Relaxed crystal structures

CsCo4P3 (P4mm), relaxed in PBEsol:
{"group": "P4mm", "cell": {"a": 3.616, "c": 29.225}, "sites": [["Cs", "1b", 0.5, 0.5, 0.124], ["Cs", "1b", 0.5, 0.5, 0.4569], ["Cs", "1a", 0, 0, 0.8768], ["Co", "2c", 0.5, 0, 0.0004], ["Co", "2c", 0.5, 0, 0.2456], ["Co", "2c", 0.5, 0, 0.3345], ["Co", "2c", 0.5, 0, 0.5792], ["Co", "2c", 0.5, 0, 0.6672], ["Co", "2c", 0.5, 0, 0.7552], ["P", "1a", 0, 0, 0.0416], ["P", "1a", 0, 0, 0.2049], ["P", "1b", 0.5, 0.5, 0.2901], ["P", "1a", 0, 0, 0.3752], ["P", "1a", 0, 0, 0.5387], ["P", "1b", 0.5, 0.5, 0.6238], ["P", "1a", 0, 0, 0.7105], ["P", "1b", 0.5, 0.5, 0.7957], ["P", "1b", 0.5, 0.5, 0.9592]]}

CsCo4P3 (P4/mmm), relaxed in PBEsol:
{"group": "P4/mmm", "cell": {"a": 3.619, "c": 29.173}, "sites": [["Cs", "1a", 0, 0, 0], ["Cs", "2h", 0.5, 0.5, 0.2468], ["Co", "4i", 0, 0.5, 0.123], ["Co", "4i", 0, 0.5, 0.3685], ["Co", "4i", 0, 0.5, 0.4564], ["P", "2h", 0.5, 0.5, 0.0817], ["P", "2g", 0, 0, 0.1642], ["P", "2g", 0, 0, 0.3277], ["P", "2h", 0.5, 0.5, 0.4131], ["P", "1b", 0, 0, 0.5]]}
